Relaxed structures: R32 Ni3Se2(10-11) on Pnnm RuSb2(101)

5 cells of Ni3Se2(10-11) on 2 of RuSb2(101), with [1-321] along [1-1-1]; the film is strained by +2.1% and +1.1% in the plane and −1.4% along its normal. The learned potential PET-MAD placed the film on the substrate, for up to three pairs of terminations. DFT then relaxed up to 6 Å on each side of the interface, with the rest of the substrate held and the rest of the film rigid, and the same atoms of each slab alone.

The interface (45 Ni, 32 Ru, 64 Sb and 30 Se atoms), relaxed in r2SCAN+rVV10:
171
Lattice="6.6964 6.7652 0 -6.6964 6.7652 0 0 0 48" pbc="T T F"
Sb 2.377 2.922 7.399
Sb -5.718 6.298 7.407
Sb 0.979 6.298 7.407
Sb 2.377 9.687 7.399
Ru 0.081 3.941 7.958
Ru -3.424 7.328 7.962
Ru 3.272 7.328 7.962
Ru 0.081 10.707 7.958
Sb -0.964 1.546 8.177
Sb -2.373 4.936 8.171
Sb 4.323 4.936 8.171
Sb -0.964 8.311 8.177
Sb 0.96 4.754 10.197
Sb -4.303 8.145 10.198
Sb 2.394 8.145 10.198
Sb 0.96 11.519 10.197
Ru -0.013 2.309 10.692
Ru -3.334 5.695 10.692
Ru 3.362 5.695 10.692
Ru -0.013 9.074 10.692
Sb -2.395 3.307 11.151
Sb -0.946 6.682 11.151
Sb 5.75 6.682 11.151
Sb -2.395 10.072 11.151
Sb 0.948 3.236 12.968
Sb -4.296 6.618 12.968
Sb 2.4 6.618 12.968
Sb 0.948 10.001 12.968
Ru 0 0.809 13.481
Ru -3.348 4.191 13.481
Ru 3.348 4.191 13.481
Ru 0 7.574 13.481
Sb -0.948 5.147 13.994
Sb -2.4 8.53 13.994
Sb 4.296 8.53 13.994
Sb -0.948 11.912 13.994
Sb 0.948 1.721 15.788
Sb -4.296 5.103 15.788
Sb 2.4 5.103 15.788
Sb 0.948 8.486 15.788
Ru 0 6.059 16.301
Ru -3.348 9.442 16.301
Ru 3.348 9.442 16.301
Ru 0 12.824 16.301
Sb -0.948 3.632 16.815
Sb -2.4 7.015 16.815
Sb 4.296 7.015 16.815
Sb -0.948 10.398 16.815
Sb 2.4 3.589 18.608
Sb -5.748 6.971 18.608
Sb 0.948 6.971 18.608
Sb 2.4 10.354 18.608
Ru 0 4.544 19.121
Ru -3.348 7.927 19.121
Ru 3.348 7.927 19.121
Ru 0 11.31 19.121
Sb -0.948 2.118 19.635
Sb -2.4 5.5 19.635
Sb 4.296 5.5 19.635
Sb -0.948 8.883 19.635
Sb 0.948 5.456 21.428
Sb -4.296 8.839 21.428
Sb 2.4 8.839 21.428
Sb 0.948 12.222 21.428
Ru 0 3.03 21.942
Ru -3.348 6.412 21.942
Ru 3.348 6.412 21.942
Ru 0 9.795 21.942
Sb -2.4 3.985 22.455
Sb -0.948 7.368 22.455
Sb 5.748 7.368 22.455
Sb -2.4 10.751 22.455
Sb 2.389 7.318 24.237
Sb 0.945 3.914 24.273
Sb -4.313 7.309 24.265
Sb 0.942 10.706 24.251
Ru -3.366 4.913 24.747
Ru -0.007 8.29 24.729
Ru 0.002 1.515 24.789
Ru 3.333 4.903 24.774
Sb -2.398 2.481 25.23
Sb -0.949 5.861 25.218
Sb -2.426 9.26 25.234
Sb 5.739 5.855 25.307
Sb 0.999 9.111 27.041
Sb -4.335 5.71 27.129
Sb 2.328 5.752 27.11
Sb 0.923 2.3 27.22
Ru -0.019 6.748 27.46
Ru 3.376 10.115 27.458
Ru 3.294 3.358 27.58
Ru -0.064 13.446 27.626
Sb -2.421 7.721 27.904
Sb -1.011 4.386 28.014
Sb 4.242 7.701 28.031
Sb -0.967 10.923 28.038
Se 2.981 4.367 29.982
Se 0.506 12.558 30.045
Ni -2.542 4.487 30.116
Ni 1.311 6.08 30.091
Ni 5.465 7.344 30.128
Se 1.599 8.418 30.081
Ni -3.817 8.789 30.086
Ni 0.083 10.236 30.24
Se -0.817 2.856 30.357
Se -2.252 6.797 30.392
Ni 3.704 8.988 31.07
Ni -1.661 11.791 31.087
Ni 1.135 3.694 31.216
Ni -4.314 6.377 31.234
Ni -0.298 7.752 31.224
Se -3.677 4.255 32.214
Ni 2.732 5.359 32.196
Se 0.382 5.699 32.239
Se 4.375 7.022 32.214
Se -4.947 8.402 32.2
Ni 1.373 9.365 32.225
Ni 0.051 13.458 32.2
Ni -1.275 3.982 32.281
Ni -2.61 8.079 32.271
Se -1.011 9.802 32.251
Se -0.889 2.895 34.286
Se 3.128 4.275 34.252
Ni -2.607 4.619 34.285
Ni 1.441 5.981 34.3
Se -2.228 6.96 34.282
Ni 5.444 7.332 34.288
Se 1.789 8.32 34.274
Ni -3.925 8.696 34.303
Ni 0.087 10.048 34.297
Se 0.451 12.398 34.25
Ni 1.109 3.633 35.317
Ni -4.248 6.339 35.317
Ni -0.23 7.692 35.317
Ni 3.788 9.045 35.317
Ni -1.569 11.751 35.317
Ni -1.245 3.951 36.344
Ni 2.773 5.304 36.344
Ni -2.585 8.01 36.344
Ni 1.433 9.363 36.344
Ni 0.094 13.422 36.344
Se -3.631 4.3 36.358
Se 0.386 5.653 36.358
Se 4.404 7.006 36.358
Se -4.971 8.359 36.358
Se -0.953 9.712 36.358
Se -0.803 2.894 38.375
Se 3.215 4.247 38.375
Ni -2.587 4.614 38.386
Ni 1.431 5.967 38.386
Se -2.142 6.954 38.375
Ni 5.449 7.32 38.386
Se 1.876 8.307 38.375
Ni -3.926 8.673 38.386
Ni 0.091 10.026 38.386
Se 0.537 12.366 38.375
Ni 1.22 3.632 39.471
Ni -4.137 6.338 39.471
Ni -0.119 7.691 39.471
Ni 3.899 9.044 39.471
Ni -1.459 11.75 39.471
Ni -1.111 4.12 40.287
Ni 2.906 5.473 40.287
Ni -6.468 6.826 40.287
Ni -2.451 8.179 40.287
Ni 1.567 9.532 40.287
Se -3.427 4.297 40.588
Se 0.591 5.65 40.588
Se 4.609 7.003 40.588
Se -4.766 8.356 40.588
Se -0.749 9.709 40.588

The strained slab of R32 Ni3Se2(10-11) alone (45 Ni and 30 Se atoms), relaxed in r2SCAN+rVV10:
75
Lattice="6.6964 6.7652 0 -6.6964 6.7652 0 0 0 24" pbc="T T F"
Se -1.06 3.093 6.742
Se 2.958 4.446 6.742
Se -2.399 7.152 6.742
Se 1.619 8.505 6.742
Se 0.279 12.564 6.742
Ni -2.605 4.845 7.015
Ni 1.413 6.199 7.015
Ni 5.431 7.552 7.014
Ni -3.944 8.905 7.015
Ni 0.074 10.258 7.015
Ni 0.979 3.737 7.845
Ni 4.997 5.09 7.845
Ni -4.378 6.443 7.845
Ni -0.36 7.796 7.846
Ni 3.658 9.149 7.845
Se 1.607 1.664 8.939
Ni -1.327 3.983 8.923
Se -3.751 4.37 8.939
Ni 2.691 5.337 8.923
Se 0.267 5.723 8.939
Se 4.285 7.077 8.939
Ni -2.666 8.042 8.923
Ni 1.352 9.395 8.923
Se -1.072 9.783 8.939
Ni 0.012 13.455 8.923
Se -0.942 2.93 10.958
Se 3.076 4.283 10.958
Ni -2.643 4.645 10.975
Ni 1.374 5.998 10.975
Se -2.281 6.989 10.958
Ni 5.392 7.351 10.975
Se 1.736 8.342 10.958
Ni -3.983 8.704 10.975
Ni 0.035 10.057 10.975
Se 0.397 12.402 10.958
Ni 1.053 3.654 12.004
Ni -4.304 6.361 12.004
Ni -0.286 7.713 12.004
Ni 3.732 9.067 12.004
Ni -1.625 11.773 12.004
Ni -1.301 3.973 13.032
Se -3.687 4.322 13.045
Ni 2.717 5.326 13.032
Se 0.331 5.675 13.045
Se 4.348 7.028 13.045
Ni -2.64 8.032 13.032
Se -5.027 8.381 13.045
Ni 1.378 9.385 13.032
Se -1.009 9.734 13.045
Ni 0.038 13.444 13.032
Se -0.858 2.916 15.062
Se 3.159 4.269 15.062
Ni -2.643 4.636 15.073
Ni 1.375 5.989 15.073
Se -2.198 6.975 15.062
Ni 5.393 7.342 15.073
Se 1.82 8.328 15.062
Ni -3.982 8.695 15.073
Ni 0.036 10.048 15.073
Se 0.481 12.387 15.062
Ni 1.164 3.654 16.159
Ni -4.193 6.36 16.159
Ni -0.175 7.713 16.159
Ni 3.843 9.066 16.159
Ni -1.514 11.772 16.159
Ni -1.167 4.142 16.974
Ni 2.851 5.495 16.974
Ni -6.524 6.848 16.974
Ni -2.506 8.201 16.974
Ni 1.511 9.554 16.974
Se -3.483 4.319 17.275
Se 0.535 5.672 17.275
Se 4.553 7.025 17.275
Se -4.822 8.378 17.275
Se -0.804 9.731 17.275
